Relaxed point defects in Cu2ZnSiTeS3 (P1)

Each is one defect in a periodic cell, named by the atoms that it adds and removes. Nearby atoms may have rearranged, and its site needn't be the most stable one. Unless it was free, the lattice is the bulk crystal's, which may come from another functional.

One S vacancy (Cu12S17Si6Te6Zn6, charge +2), loosely relaxed in r2SCAN+rVV10:
47
Lattice="2.7216 8.1204 5.2649 -2.7951 -8.1924 5.415 10.8352 0.0659 -0.076" pbc="T T T"
Cu 10.223 0.295 0.08
S 4.068 -1.175 1.128
S 9.455 -1.438 1.18
Te 1.356 1.312 1.235
Te 6.79 1.531 1.324
Cu 5.096 -2.588 2.612
Cu 10.71 2.842 2.646
Zn 8.186 -0.141 2.695
Cu -0.159 -2.602 2.849
Zn 2.773 -0.15 2.796
Cu 5.246 2.863 2.829
S 9.576 1.288 3.917
S 4.039 -4.07 4.045
S 6.595 -1.343 3.954
S 4.157 1.254 4.006
S 6.813 4.101 3.954
S 12.09 4.102 3.987
S -1.256 -4.153 4.092
S 1.25 -1.316 4.085
Cu 8.037 2.498 5.13
Si 10.917 5.527 5.147
Cu 8.018 -2.752 5.164
Si 5.434 0 5.235
Si 0.069 0.061 5.244
Cu 2.703 2.55 5.194
Si 0.038 -5.414 5.293
Si 5.401 -5.229 5.286
Cu 2.496 -2.875 5.256
Si 6.361 4.967 5.85
S 6.745 -4.095 6.519
S 6.666 1.26 6.468
S 1.23 1.385 6.487
Te 4.123 4.227 6.543
S 1.253 -4.216 6.62
Te 9.463 4.095 6.573
Te 3.956 -1.386 6.717
Te 9.391 -1.16 6.656
Cu 2.818 0.569 7.709
Zn -0.413 -3.219 7.765
Zn 5.457 2.541 8.032
Zn 5.548 -2.871 8.084
Cu 7.808 0.206 8.108
Zn 10.927 2.605 8.092
S 6.849 -1.434 9.338
S 9.221 1.549 9.264
S 3.98 1.37 9.371
Cu 5.418 -0.087 10.491

One S vacancy (Cu12S17Si6Te6Zn6, charge -2), loosely relaxed in r2SCAN+rVV10:
47
Lattice="2.7216 8.1204 5.2649 -2.7951 -8.1924 5.415 10.8352 0.0659 -0.076" pbc="T T T"
S 9.375 -1.241 1.124
Te 1.56 1.691 1.228
S 4.047 -1.33 1.306
Te 6.61 1.614 1.314
Cu -0.272 -2.506 2.743
Zn 2.755 0.035 2.735
Zn 8.108 -0.02 2.68
Cu 10.714 2.905 2.709
Cu 5.135 3.176 2.832
Cu 5.193 -2.584 2.86
S 1.172 -1.184 3.946
S 9.504 1.378 3.948
S 12.087 4.314 3.899
S -1.323 -4.138 3.953
S 6.674 -1.278 4.044
S 4.209 1.371 4.032
S 4.079 -4.203 4.068
S 6.777 4.243 4.094
Si 0.36 -5.15 5.063
Si 10.896 5.578 5.126
Si 5.442 -5.353 5.249
Cu 8.056 -2.813 5.193
Si 0.012 0.058 5.212
Cu 7.997 2.594 5.203
Cu 2.557 2.687 5.16
Si 5.408 0.015 5.252
Si 5.547 5.608 5.256
Cu 2.052 -3.98 6.027
Te 3.797 -1.556 6.433
S 6.692 -4.138 6.52
S 6.753 1.169 6.509
S 1.278 1.274 6.476
Te 4.065 4.163 6.64
Te 9.439 4.184 6.603
Te 9.661 -1.455 6.674
Zn 0.716 -3.226 7.974
Zn 5.402 -2.804 8.009
Cu 2.485 -0.041 7.967
Cu 8.042 -0.006 8.029
Zn 5.514 2.471 7.993
Zn 10.916 2.586 7.97
S 3.916 1.251 9.139
S 6.749 -1.391 9.33
S 9.356 1.407 9.317
S 1.409 -1.396 9.485
Cu 5.209 -0.115 10.51
Cu 10.767 0.023 10.576

One S vacancy (Cu12S17Si6Te6Zn6, charge +1, atomic moments summing to 0.7 μB), loosely relaxed in r2SCAN+rVV10:
47
Lattice="2.7216 8.1204 5.2649 -2.7951 -8.1924 5.415 10.8352 0.0659 -0.076" pbc="T T T"
S 4.05 -1.259 1.103
S 9.452 -1.399 1.184
Te 1.383 1.307 1.24
Te 6.764 1.506 1.295
Cu 10.706 2.835 2.62
Cu 5.161 -2.548 2.681
Zn 8.19 -0.102 2.705
Cu -0.16 -2.612 2.843
Zn 2.831 -0.218 2.754
Cu 5.235 2.849 2.812
S 9.587 1.306 3.932
S 6.778 4.095 3.928
S 6.639 -1.299 3.997
S 4.144 1.241 4
S 12.079 4.095 3.964
S -1.276 -4.144 4.106
S 4.044 -4.052 4.051
S 1.25 -1.32 4.067
Cu 8.038 2.534 5.12
Si 10.944 5.537 5.146
Cu 8.017 -2.753 5.207
Si 0.074 0.049 5.234
Si 5.446 0.03 5.245
Cu 2.668 2.52 5.188
Si 0.036 -5.409 5.281
Si 5.374 -5.237 5.281
Cu 2.503 -2.854 5.266
Cu 7.439 -7.861 5.503
Si 6.44 4.765 5.98
S 6.716 -4.106 6.519
S 6.654 1.3 6.485
S 1.228 1.353 6.495
Te 4.034 4.255 6.464
S 1.253 -4.213 6.608
Te 9.5 4.133 6.568
Te 3.979 -1.378 6.726
Te 9.397 -1.15 6.674
Cu 2.841 0.576 7.712
Zn -0.414 -3.231 7.754
Zn 5.385 2.648 7.976
Zn 5.529 -2.906 8.126
Cu 7.791 0.217 8.11
Zn 10.934 2.616 8.072
S 6.857 -1.443 9.33
S 9.223 1.559 9.255
S 3.997 1.396 9.367
Cu 5.384 -0.137 10.49

One S vacancy (Cu12S17Si6Te6Zn6, charge -1, atomic moments summing to 0.7 μB), loosely relaxed in r2SCAN+rVV10:
47
Lattice="2.7216 8.1204 5.2649 -2.7951 -8.1924 5.415 10.8352 0.0659 -0.076" pbc="T T T"
S 9.389 -1.265 1.122
Te 1.508 1.626 1.228
S 4.038 -1.349 1.277
Te 6.627 1.581 1.323
Cu -0.236 -2.499 2.749
Zn 2.755 -0.008 2.736
Zn 8.142 -0.044 2.693
Cu 10.715 2.908 2.709
Cu 5.131 3.159 2.767
Cu 5.17 -2.595 2.862
S 12.109 4.303 3.885
S -1.273 -4.117 3.996
S 6.663 -1.282 4.034
S 1.196 -1.204 3.988
S 4.185 1.369 4.015
S 9.52 1.371 3.951
S 6.738 4.218 4.038
S 4.019 -4.176 4.112
Si 10.906 5.564 5.123
Si 0.31 -5.192 5.162
Cu 8.054 -2.81 5.195
Si 5.419 0.033 5.231
Si 0.027 0.066 5.227
Cu 7.99 2.613 5.179
Cu 2.549 2.672 5.153
Si 5.538 5.581 5.243
Si 5.425 -5.341 5.271
Cu 2.133 -3.967 5.93
S 6.69 -4.131 6.525
Te 3.836 -1.481 6.495
S 6.751 1.183 6.5
S 1.278 1.289 6.501
Te 4.058 4.145 6.628
Te 9.44 4.173 6.611
Te 9.636 -1.432 6.675
Zn 0.677 -3.17 7.877
Zn 5.434 -2.8 8.024
Cu 2.486 0.016 8.023
Cu 8.026 0.021 8.048
Zn 5.512 2.483 7.984
Zn 10.929 2.612 8.006
S 3.922 1.3 9.196
S 6.763 -1.394 9.34
S 9.337 1.44 9.321
S 1.408 -1.435 9.431
Cu 5.213 -0.117 10.516
Cu 10.751 -0.031 10.512

One Te vacancy (Cu12S18Si6Te5Zn6, charge +2), loosely relaxed in r2SCAN+rVV10:
47
Lattice="2.7216 8.1204 5.2649 -2.7951 -8.1924 5.415 10.8352 0.0659 -0.076" pbc="T T T"
S 3.984 -1.239 1.113
S 9.487 -1.521 1.26
Te 6.794 1.438 1.283
Cu 5.119 -2.46 2.701
Zn 8.232 -0.168 2.676
Cu 5.366 2.804 2.82
Cu -0.104 -2.908 2.941
Cu 10.451 3.042 2.897
Zn 3.03 -0.424 2.996
S 9.593 1.28 3.904
S 12.105 4.181 3.913
S 4.141 -4.119 4.034
S 1.202 -1.295 4.021
S 6.599 -1.27 3.972
S 4.129 1.301 4.012
S 6.68 4.229 3.977
S 9.378 -4.138 4.146
Si 0.527 -4.723 4.787
Cu 2.563 2.586 5.143
Cu 8.034 2.594 5.056
Cu 2.399 -3.047 5.186
Cu 7.884 -2.717 5.198
Si 5.458 0.058 5.246
Si 10.911 5.493 5.185
Si 5.478 5.586 5.169
Si 5.463 -5.339 5.304
Si 0.06 0.075 5.285
S 6.757 -4.154 6.547
S 6.794 1.227 6.455
S 1.32 1.28 6.527
Te 3.954 -1.388 6.636
Te 9.411 -1.259 6.604
Te 4.105 4.058 6.562
Te 9.382 4.133 6.59
S 1.2 -4.253 6.751
Zn 5.637 2.508 7.958
Zn 10.892 2.568 7.956
Zn 5.509 -2.865 8.077
Cu 2.551 0.146 8.093
Zn 0.021 -2.791 8.154
Cu 7.977 0.141 8.155
S 3.949 1.514 9.29
S 6.832 -1.432 9.368
S 1.371 -1.332 9.413
S 9.409 1.43 9.381
Cu 10.397 -0.345 10.362
Cu 5.297 -0.064 10.447

One Te vacancy (Cu12S18Si6Te5Zn6, charge -2), loosely relaxed in r2SCAN+rVV10:
47
Lattice="2.7216 8.1204 5.2649 -2.7951 -8.1924 5.415 10.8352 0.0659 -0.076" pbc="T T T"
S 9.467 -1.515 1.177
S 3.906 -1.242 1.267
Te 6.812 1.404 1.298
Zn 1.324 1.18 1.441
Cu 5.171 -2.456 2.729
Zn 8.28 -0.184 2.709
Cu 10.68 2.667 2.681
Cu 5.32 2.864 2.791
Cu -0.097 -2.66 2.971
S 4.188 1.255 3.946
S 12.125 4.058 3.877
S 6.679 -1.296 4.04
S 1.292 -1.168 3.95
S 6.726 4.204 4.006
S 4.194 -4.127 4.063
S 9.528 1.265 4.055
S -1.217 -4.245 4.171
Si 10.946 5.423 5.137
Cu 8.05 7.973 5.116
Cu 8.041 -2.852 5.186
Cu 2.49 -2.755 5.157
Si 5.467 0.129 5.197
Cu 2.677 2.486 5.162
Cu 8 2.601 5.182
Cu 13.41 8.069 5.223
Si 5.485 -5.375 5.289
Si 0.109 -0.03 5.262
Si 5.575 5.583 5.27
Si 0.066 -5.573 5.516
S 6.761 1.245 6.538
S 6.78 -4.219 6.569
S 1.376 -4.139 6.597
Te 4.046 -1.342 6.637
S 1.323 1.228 6.554
Te 4.08 4.089 6.626
Te 9.441 4.123 6.632
Te 9.48 -1.336 6.667
Zn 11.003 2.604 8.034
Zn 5.516 -2.895 8.06
Cu 8.005 0.112 8.118
Zn 5.554 2.553 8.053
Zn 0.147 -2.938 8.164
Cu 2.562 0.08 8.151
S 4.034 1.382 9.336
S 6.858 -1.485 9.36
S 9.437 1.397 9.366
S 1.394 -1.406 9.469

One Te vacancy (Cu12S18Si6Te5Zn6, charge -1, atomic moments summing to 0.6 μB), loosely relaxed in r2SCAN+rVV10:
47
Lattice="2.7216 8.1204 5.2649 -2.7951 -8.1924 5.415 10.8352 0.0659 -0.076" pbc="T T T"
S 9.474 -1.495 1.21
S 3.885 -1.241 1.276
Te 6.803 1.418 1.299
Zn 1.361 1.184 1.388
Cu 5.156 -2.447 2.738
Zn 8.235 -0.18 2.714
Cu 10.672 2.744 2.733
Cu 5.312 2.864 2.804
Cu -0.088 -2.657 2.952
S 1.309 -1.18 3.939
S 4.188 1.241 3.944
S 12.149 4.089 3.915
S 9.573 1.253 4.005
S 6.733 4.19 4.009
S -1.241 -4.236 4.148
S 4.201 -4.135 4.074
S 6.673 -1.3 4.051
Cu 8.039 7.969 5.141
Cu 13.403 7.987 5.123
Cu 2.501 -2.778 5.166
Cu 8.038 -2.846 5.185
Si 5.467 0.13 5.208
Cu 2.69 2.479 5.162
Cu 8.033 2.574 5.167
Si 10.947 5.446 5.159
Si 5.488 -5.379 5.304
Si 0.132 -0.039 5.255
Si 5.583 5.56 5.278
Si 0.023 -5.508 5.45
S 1.335 1.222 6.546
S 1.328 -4.176 6.595
S 6.802 -4.219 6.57
Te 4.052 -1.349 6.649
S 6.769 1.248 6.555
Te 4.079 4.079 6.63
Te 9.437 4.138 6.632
Te 9.472 -1.322 6.655
Zn 10.987 2.586 7.996
Zn 5.526 -2.892 8.076
Cu 2.562 0.078 8.143
Cu 8.014 0.115 8.146
Zn 5.548 2.559 8.072
Zn 0.122 -2.925 8.152
S 6.862 -1.473 9.376
S 3.981 1.388 9.378
S 9.462 1.403 9.381
S 1.412 -1.429 9.451

One Cu vacancy (Cu11S18Si6Te6Zn6, charge -1), loosely relaxed in r2SCAN+rVV10:
47
Lattice="2.7216 8.1204 5.2649 -2.7951 -8.1924 5.415 10.8352 0.0659 -0.076" pbc="T T T"
S 4.044 -1.382 1.21
S 9.435 -1.346 1.176
Te 1.357 1.414 1.313
Te 6.668 1.633 1.405
Zn 8.144 -0.041 2.632
Cu 10.68 2.898 2.712
Cu -0.186 -2.595 2.807
Cu 5.243 -2.562 2.778
Zn 2.843 -0.112 2.763
S 12.117 4.209 3.929
S -1.314 -4.169 4.049
S 4.137 -4.139 4.027
S 1.241 -1.292 4.033
S 6.671 -1.275 4.016
S 4.218 1.292 3.971
S 9.559 1.323 3.96
S 6.67 4.168 3.955
Cu 2.643 2.547 5.142
Cu 7.973 2.614 5.124
Cu 2.553 -2.868 5.204
Cu 7.989 -2.824 5.176
Si 5.444 0.065 5.218
Si 5.561 5.507 5.182
Si 10.936 5.553 5.162
Si 5.418 -5.359 5.314
Si 0.027 -5.348 5.3
Si 0.052 0.047 5.257
S 1.291 -4.211 6.546
S 6.694 -4.121 6.545
S 1.313 1.258 6.515
S 6.711 1.266 6.495
Te 9.438 -1.293 6.63
Te 4.054 4.117 6.606
Te 9.458 4.128 6.569
Te 4.016 -1.35 6.666
Zn 5.5 2.549 8.037
Zn 10.903 2.564 7.994
Zn 0.111 -2.94 8.079
Zn 5.47 -2.88 8.134
Cu 2.502 0.094 8.108
Cu 7.913 0.131 8.086
S 3.918 1.398 9.342
S 9.332 1.424 9.334
S 1.401 -1.475 9.383
S 6.809 -1.404 9.382
Cu 10.678 -0.133 10.48
Cu 5.304 -0.077 10.6

One Zn vacancy (Cu12S18Si6Te6Zn5, charge -2), loosely relaxed in r2SCAN+rVV10:
47
Lattice="2.7216 8.1204 5.2649 -2.7951 -8.1924 5.415 10.8352 0.0659 -0.076" pbc="T T T"
S 9.426 -1.384 1.142
S 4.038 -1.391 1.243
Te 1.34 1.425 1.304
Te 6.754 1.472 1.294
Zn 2.786 -0.105 2.746
Zn 8.237 -0.112 2.683
Cu 5.205 2.928 2.714
Cu 10.684 2.919 2.75
Cu -0.2 -2.599 2.815
Cu 5.246 -2.545 2.818
S 12.101 4.289 3.868
S 4.117 -4.135 4.042
S 1.211 -1.27 4.037
S 6.691 -1.265 4.042
S 4.164 1.315 4.014
S 9.552 1.327 3.966
S 6.686 4.182 3.98
S -1.299 -4.18 4.071
Cu 8.003 2.616 5.14
Cu 2.524 2.658 5.132
Si 10.921 5.49 5.117
Cu 2.492 -2.882 5.204
Si 5.474 0.079 5.235
Si 5.485 5.593 5.162
Si 0.074 -5.356 5.322
Si 5.448 -5.354 5.26
Cu 8.074 -2.749 5.267
Si -0.022 0.009 5.328
S 6.695 -4.133 6.52
S 1.304 1.265 6.5
S 6.738 1.264 6.508
S 1.193 -4.132 6.575
Te 3.976 -1.329 6.627
Te 4.055 4.119 6.603
Te 9.445 4.139 6.611
Te 9.645 -1.423 6.776
Cu 7.985 0.026 7.997
Zn 5.494 2.554 8.021
Zn 10.934 2.562 7.996
Zn 5.465 -2.869 8.069
Cu 2.467 0.086 8.13
S 1.393 -1.505 9.34
S 3.927 1.384 9.322
S 9.336 1.407 9.302
S 6.782 -1.428 9.353
Cu -0.122 -0.244 10.533
Cu 5.237 -0.151 10.527

One Zn vacancy (Cu12S18Si6Te6Zn5, charge -1, atomic moments summing to 0.8 μB), loosely relaxed in r2SCAN+rVV10:
47
Lattice="2.7216 8.1204 5.2649 -2.7951 -8.1924 5.415 10.8352 0.0659 -0.076" pbc="T T T"
S 9.43 -1.378 1.147
S 4.033 -1.39 1.228
Te 1.347 1.433 1.311
Te 6.734 1.474 1.301
Zn 2.796 -0.098 2.735
Zn 8.23 -0.117 2.683
Cu 5.191 2.963 2.695
Cu -0.191 -2.605 2.803
Cu 5.242 -2.54 2.808
Cu 10.681 2.904 2.776
S 12.107 4.283 3.868
S 4.116 -4.128 4.044
S 1.23 -1.285 4.024
S 6.694 -1.281 4.043
S 4.179 1.319 4.009
S 9.543 1.301 3.992
S 6.684 4.186 3.972
S -1.297 -4.174 4.064
Cu 7.989 2.632 5.132
Cu 2.527 2.654 5.136
Si 10.93 5.491 5.124
Cu 2.494 -2.873 5.21
Cu 8.045 -2.775 5.244
Si 5.48 0.07 5.24
Si 5.475 5.591 5.154
Si 5.435 -5.353 5.266
Si 0.067 -5.349 5.317
Si 0.029 0.002 5.31
S 6.692 -4.153 6.535
S 6.771 1.249 6.51
S 1.304 1.264 6.512
S 1.165 -4.083 6.584
Te 3.983 -1.316 6.639
Te 4.059 4.115 6.589
Te 9.444 4.142 6.605
Te 9.604 -1.456 6.752
Cu 7.997 0.033 8.02
Zn 5.507 2.556 8.019
Zn 10.922 2.568 7.998
Zn 5.466 -2.865 8.063
Cu 2.467 0.088 8.146
S 1.37 -1.506 9.33
S 3.929 1.397 9.325
S 9.345 1.411 9.324
S 6.789 -1.437 9.354
Cu -0.105 -0.241 10.548
Cu 5.233 -0.149 10.516

One Si vacancy (Cu12S18Si5Te6Zn6, charge -4), loosely relaxed in r2SCAN+rVV10:
47
Lattice="2.7216 8.1204 5.2649 -2.7951 -8.1924 5.415 10.8352 0.0659 -0.076" pbc="T T T"
S 9.435 -1.379 1.188
Te 6.743 1.402 1.194
S 4.044 -1.448 1.26
Te 1.365 1.382 1.353
Zn 3.004 -0.184 2.707
Zn 8.199 -0.08 2.681
Cu 10.691 2.918 2.684
Cu -0.091 -2.718 2.753
Cu 5.229 -2.504 2.815
Cu 5.34 2.856 2.754
S 12.095 4.224 3.925
S 4.104 -4.118 4.036
S 1.261 -1.303 4.02
S 6.676 -1.227 4.048
S 9.581 1.324 3.95
S 6.761 4.058 3.984
S -1.286 -4.177 4.082
S 4.176 1.328 4.062
Cu 7.986 -2.83 5.137
Cu 7.987 2.552 5.094
Si 5.411 -5.329 5.245
Si 0.08 0.027 5.231
Si 10.916 5.536 5.167
Cu 7.966 7.928 5.158
Si 0.017 -5.398 5.333
Cu 2.563 -2.836 5.258
Si 5.47 0.1 5.282
Cu 2.668 2.703 5.306
Te 4.211 4.302 6.439
S 6.7 -4.134 6.478
S 1.317 1.286 6.452
S 1.246 -4.175 6.607
Te 9.417 -1.294 6.574
S 6.706 1.288 6.571
Te 9.451 4.123 6.609
Te 4.021 -1.314 6.735
Zn 5.275 2.678 7.945
Zn 10.964 2.568 7.975
Cu 2.392 0.132 8.132
Cu 7.922 0.09 8.099
Zn 5.41 -3.048 8.15
Zn 0.112 -2.76 8.189
S 6.8 -1.48 9.333
S 9.337 1.454 9.293
S 1.316 -1.351 9.381
S 3.902 1.383 9.368
Cu 10.615 -0.127 10.428

One Si vacancy (Cu12S18Si5Te6Zn6, charge -3, atomic moments summing to 0.8 μB), loosely relaxed in r2SCAN+rVV10:
47
Lattice="2.7216 8.1204 5.2649 -2.7951 -8.1924 5.415 10.8352 0.0659 -0.076" pbc="T T T"
S 9.436 -1.376 1.195
Te 6.715 1.381 1.2
S 3.992 -1.49 1.3
Te 1.359 1.394 1.339
Cu -0.064 -2.722 2.749
Zn 2.944 -0.169 2.725
Zn 8.199 -0.082 2.693
Cu 10.705 2.922 2.698
Cu 5.232 -2.507 2.827
Cu 5.345 2.848 2.76
S 9.587 1.325 3.949
S 12.108 4.247 3.927
S 1.259 -1.299 4.036
S 6.77 4.05 3.975
S -1.27 -4.174 4.062
S 4.108 -4.118 4.057
S 6.67 -1.239 4.052
S 4.178 1.325 4.051
Cu 7.98 -2.851 5.133
Cu 8 2.554 5.09
Si 5.407 -5.355 5.247
Si 0.082 0.043 5.24
Cu 2.677 2.725 5.247
Si 10.913 5.545 5.178
Cu 7.915 7.883 5.161
Si 0.027 -5.391 5.329
Cu 2.56 -2.837 5.266
Si 5.465 0.089 5.293
Te 4.263 4.352 6.422
S 6.692 -4.156 6.486
S 1.331 1.311 6.456
S 1.254 -4.178 6.609
Te 9.403 -1.283 6.555
S 6.713 1.288 6.557
Te 9.446 4.127 6.608
Te 4.014 -1.317 6.74
Zn 5.338 2.684 7.948
Zn 10.944 2.571 7.982
Zn 5.416 -3.042 8.144
Cu 2.387 0.133 8.123
Cu 7.916 0.092 8.097
Zn 0.118 -2.751 8.165
S 6.794 -1.476 9.339
S 3.914 1.4 9.345
S 9.331 1.438 9.295
S 1.315 -1.351 9.382
Cu 10.615 -0.132 10.435

One interstitial S atom (Cu12S19Si6Te6Zn6, charge -2), loosely relaxed in r2SCAN+rVV10:
49
Lattice="2.7216 8.1204 5.2649 -2.7951 -8.1924 5.415 10.8352 0.0659 -0.076" pbc="T T T"
Cu 10.659 0.285 0.182
S 3.953 -1.42 1.049
Te 6.616 1.55 1.238
S 9.385 -1.268 1.257
Te 1.542 1.739 1.402
Zn 2.934 -0.047 2.565
Cu 5.159 -2.401 2.673
Zn 8.076 0.01 2.684
Cu -0.222 -2.592 2.766
Cu 10.642 3.016 2.758
S 4.703 4.578 2.978
Cu 5.751 2.647 3.335
S 1.269 -1.179 3.822
S -1.38 -4.229 3.889
S 4.252 -4.176 3.861
S 9.602 1.328 3.925
S 6.631 -1.281 4.017
S 12.065 4.295 4.024
S 4.204 1.212 4.13
S 7.198 4.069 4.377
Cu 2.785 -2.649 4.77
Si 5.371 5.438 4.856
Si 0.103 -5.346 4.996
Cu 7.983 -2.89 5.064
Si 5.415 -5.326 5.244
Si 0.099 0.011 5.166
Cu 2.607 2.608 5.22
Si 10.898 5.59 5.254
Si 5.45 -0.039 5.356
Cu 8.238 2.338 5.396
S 1.375 -4.046 5.799
S 6.687 -4.125 6.49
Te 9.472 -1.383 6.503
S 1.294 1.222 6.451
S 6.732 1.163 6.601
Te 4.067 4.151 6.604
Te 3.95 -1.501 6.706
Te 9.523 4.178 6.727
Cu 2.365 -0.001 8.044
Zn 10.886 2.434 7.976
Zn 5.475 2.544 8.006
Cu 8.034 0.015 8.084
Zn 5.505 -2.971 8.18
Zn -0.02 -2.533 8.436
S 3.895 1.266 9.13
S 6.83 -1.412 9.378
S 9.328 1.386 9.377
S 1.21 -1.001 9.696
Cu 5.196 -0.15 10.471

One interstitial S atom (Cu12S19Si6Te6Zn6, charge -1, atomic moments summing to 0.8 μB), loosely relaxed in r2SCAN+rVV10:
49
Lattice="2.7216 8.1204 5.2649 -2.7951 -8.1924 5.415 10.8352 0.0659 -0.076" pbc="T T T"
Cu 10.575 0.23 0.096
S 3.982 -1.377 1.075
S 9.376 -1.311 1.247
Te 6.642 1.557 1.245
Te 1.444 1.647 1.353
Zn 2.882 -0.043 2.599
Cu 5.166 -2.452 2.687
Zn 8.086 -0.02 2.679
Cu 10.663 3.002 2.733
Cu -0.201 -2.592 2.776
S 4.913 4.631 3.101
Cu 5.852 2.659 3.386
S -1.393 -4.223 3.87
S 4.182 -4.132 3.908
S 1.29 -1.233 3.873
S 9.629 1.294 3.894
S 6.626 -1.291 4.005
S 12.095 4.28 3.973
S 4.209 1.232 4.091
S 7.278 4.076 4.384
Cu 2.665 -2.766 4.93
Si 0.029 -5.361 5.037
Si 5.371 5.565 4.979
Cu 8.004 -2.868 5.057
Si 5.411 -5.296 5.24
Si 0.108 -0.003 5.174
Cu 2.621 2.603 5.182
Si 10.913 5.586 5.199
Si 5.437 -0.046 5.33
Cu 8.217 2.299 5.322
S 1.212 -4.066 6.022
S 1.308 1.233 6.437
S 6.707 -4.115 6.475
Te 9.46 -1.352 6.522
S 6.711 1.163 6.577
Te 4.062 4.149 6.597
Te 3.956 -1.483 6.717
Te 9.491 4.163 6.659
Zn 10.878 2.444 7.933
Cu 2.395 0.041 8.047
Zn 5.491 2.56 7.99
Cu 8.013 0.045 8.065
Zn 5.558 -2.94 8.15
Zn 0.053 -2.631 8.339
S 3.903 1.326 9.154
S 9.296 1.428 9.335
S 6.837 -1.386 9.369
S 1.179 -1.001 9.638
Cu 5.203 -0.113 10.459

One interstitial S atom (Cu12S19Si6Te6Zn6, charge -3, atomic moments summing to 0.6 μB), loosely relaxed in r2SCAN+rVV10:
49
Lattice="2.7216 8.1204 5.2649 -2.7951 -8.1924 5.415 10.8352 0.0659 -0.076" pbc="T T T"
Cu 10.649 0.278 0.21
S 4.016 -1.347 1.194
Te 6.607 1.522 1.199
S 9.363 -1.265 1.28
Te 1.564 1.738 1.391
Zn 2.989 0.004 2.64
Cu -0.192 -2.604 2.739
Zn 8.055 0.039 2.705
Cu 10.645 3.001 2.727
Cu 5.143 -2.334 2.828
S 4.619 4.493 2.925
Cu 5.695 2.574 3.281
S -1.381 -4.249 3.849
S 1.276 -1.163 3.823
S 4.272 -4.193 3.854
S 9.615 1.326 3.935
S 12.028 4.279 4.044
S 6.672 -1.246 4.096
S 4.199 1.225 4.237
S 7.218 3.888 4.291
Cu 2.849 -2.607 4.723
Si 5.478 5.52 4.653
Si 0.108 -5.359 4.955
Cu 8.023 -2.909 5.057
Si 5.415 -5.331 5.248
Si 0.107 0.005 5.164
Cu 2.616 2.678 5.289
Si 10.878 5.588 5.272
Si 5.462 -0.033 5.424
Cu 8.289 2.309 5.457
S 1.396 -4.035 5.677
S 1.28 1.249 6.437
S 6.697 -4.121 6.471
Te 9.474 -1.388 6.502
Te 4.156 4.246 6.532
Te 3.946 -1.524 6.734
S 6.74 1.175 6.661
Te 9.472 4.229 6.762
Zn 10.838 2.438 7.946
Cu 2.319 0.008 8.013
Zn 5.416 2.586 7.988
Cu 8.042 -0.006 8.106
Zn 5.496 -3.03 8.201
Zn -0.06 -2.559 8.452
S 3.883 1.233 9.105
S 6.813 -1.438 9.374
S 9.327 1.383 9.392
S 1.109 -0.973 9.621
Cu 5.171 -0.19 10.45

One interstitial Te atom (Cu12S18Si6Te7Zn6, charge -2), loosely relaxed in r2SCAN+rVV10:
49
Lattice="2.7216 8.1204 5.2649 -2.7951 -8.1924 5.415 10.8352 0.0659 -0.076" pbc="T T T"
Cu 10.72 0.361 0.272
S 3.921 -1.414 1.005
Te 6.645 1.474 1.174
S 9.401 -1.237 1.283
Te 1.64 1.804 1.462
Zn 2.996 -0.06 2.613
Cu 5.044 -2.287 2.736
Zn 8.094 0.023 2.725
Cu -0.263 -2.595 2.793
Cu 10.65 3.021 2.773
Cu 5.863 2.463 3.338
S 4.361 -4.226 3.817
S 1.241 -1.132 3.802
S -1.421 -4.257 3.899
S 6.629 -1.252 4.038
S 9.597 1.37 3.957
S 12.033 4.286 4.099
S 4.223 1.194 4.202
S 7.174 3.963 4.381
Cu 3.019 -2.45 4.563
Si 0.09 -5.388 4.945
Si 5.328 5.413 4.873
Cu 7.943 -2.899 5.054
Si 0.095 0.041 5.171
Si 5.458 -5.342 5.256
S 1.563 -4.075 5.323
Cu 2.641 2.613 5.262
Si 10.89 5.616 5.302
Si 5.499 -0.017 5.437
Cu 8.315 2.384 5.497
Te 9.41 -1.339 6.448
S 6.7 -4.138 6.516
S 1.284 1.231 6.47
Te 3.969 -1.514 6.725
S 6.753 1.221 6.663
Te 4.068 4.152 6.666
Te 9.497 4.283 6.806
Zn 10.824 2.435 7.946
Te 1.8 -3.723 8.007
Cu 2.274 -0.074 8.04
Cu 8.038 0.031 8.13
Zn 5.418 2.533 8.102
Zn 5.484 -3.033 8.222
Zn -0.238 -2.415 8.508
S 3.824 1.165 9.111
S 6.831 -1.444 9.363
S 9.37 1.362 9.418
S 1.112 -1.009 9.726
Cu 5.186 -0.201 10.408

One interstitial Te atom (Cu12S18Si6Te7Zn6, charge -1, atomic moments summing to 0.7 μB), loosely relaxed in r2SCAN+rVV10:
49
Lattice="2.7216 8.1204 5.2649 -2.7951 -8.1924 5.415 10.8352 0.0659 -0.076" pbc="T T T"
Cu 10.666 0.307 0.23
S 3.964 -1.388 1.077
Te 6.666 1.467 1.22
S 9.383 -1.287 1.274
Te 1.57 1.793 1.427
Zn 2.998 0.025 2.593
Zn 8.097 -0.037 2.741
Cu -0.221 -2.596 2.795
Cu 5.081 -2.422 2.754
Cu 10.624 3.018 2.774
Cu 5.999 2.454 3.458
S -1.44 -4.267 3.832
S 1.291 -1.108 3.768
S 4.24 -4.236 3.895
S 9.613 1.316 3.931
S 6.633 -1.313 4.034
S 12.023 4.27 4.089
S 4.257 1.205 4.185
S 7.18 4.102 4.386
Cu 2.932 -2.535 4.642
Si 0.039 -5.343 4.983
Cu 8 -2.913 5.049
Si 5.354 5.561 4.953
Si 0.121 0.008 5.171
Cu 2.631 2.593 5.244
Si 5.444 -5.354 5.267
Cu 8.166 2.329 5.313
Si 10.862 5.59 5.291
Si 5.498 -0.06 5.397
S 1.181 -3.749 5.518
S 6.705 -4.135 6.495
Te 9.451 -1.373 6.491
S 1.306 1.211 6.47
S 6.769 1.156 6.628
Te 4.069 4.16 6.612
Te 3.969 -1.495 6.72
Te 9.432 4.18 6.719
Zn 10.817 2.413 7.916
Te 1.895 -3.801 8.004
Zn 5.478 2.527 7.975
Cu 2.389 0 8.083
Cu 8.059 -0.003 8.109
Zn 5.539 -2.97 8.171
Zn -0.176 -2.474 8.556
S 3.907 1.297 9.169
S 6.83 -1.416 9.378
S 9.346 1.368 9.394
S 1.166 -0.984 9.704
Cu 5.194 -0.174 10.443
